Relaxed crystal structures

LuSc(BO3)2 (P21/c), relaxed in r2SCAN:
{"group": "P2_1/c", "cell": {"a": 7.674, "b": 4.833, "c": 5.939, "beta": 105.06}, "sites": [["Sc", "2a", 0, 0, 0], ["Lu", "2b", 0.5, 0, 0], ["B", "4e", 0.241, 0.0013, 0.4968], ["O", "4e", 0.2402, 0.2865, 0.5027], ["O", "4e", 0.3864, 0.8635, 0.6364], ["O", "4e", 0.1019, 0.8548, 0.3526]]}

CdZr(BO3)2 (R-3c), relaxed in r2SCAN:
{"group": "R-3c", "cell": {"a": 4.881, "c": 32.282}, "sites": [["Cd", "6a", 0, 0, 0.25], ["Zr", "6b", 0, 0, 0], ["B", "12c", 0, 0, 0.3722], ["O", "36f", 0.2928, 0.0234, 0.372]]}

LuSc(BO3)2 (P2/c), relaxed in r2SCAN:
{"group": "P2/c", "cell": {"a": 5.938, "b": 4.839, "c": 7.682, "beta": 105.3}, "sites": [["Sc", "2a", 0, 0, 0], ["Lu", "2b", 0.5, 0.5, 0], ["B", "2f", 0.5, 1.0018, 0.25], ["B", "2e", 0, 0.5042, 0.25], ["O", "2f", 0.5, 0.2845, 0.25], ["O", "2e", 0, 0.2179, 0.25], ["O", "4g", 0.6504, 0.8615, 0.3892], ["O", "4g", 0.1341, 0.6491, 0.3953]]}

LuY(BO3)2 (P2/c), relaxed in r2SCAN:
{"group": "P2/c", "cell": {"a": 6.166, "b": 4.945, "c": 7.902, "beta": 106.19}, "sites": [["Lu", "2a", 0, 0, 0], ["Y", "2b", 0.5, 0.5, 0], ["B", "2f", 0.5, 0.0006, 0.25], ["B", "2e", 0, 0.501, 0.25], ["O", "2f", 0.5, 0.2785, 0.25], ["O", "2e", 0, 0.2215, 0.25], ["O", "4g", 0.6434, 0.8621, 0.3876], ["O", "4g", 0.1354, 0.6412, 0.391]]}

LuY(BO3)2 (R-3), relaxed in r2SCAN:
{"group": "R-3", "cell": {"a": 4.945, "c": 16.386}, "sites": [["Y", "3a", 0, 0, 0], ["Lu", "3b", 0, 0, 0.5], ["B", "6c", 0, 0, 0.2484], ["O", "18f", 0.2755, -0.0062, 0.2488]]}
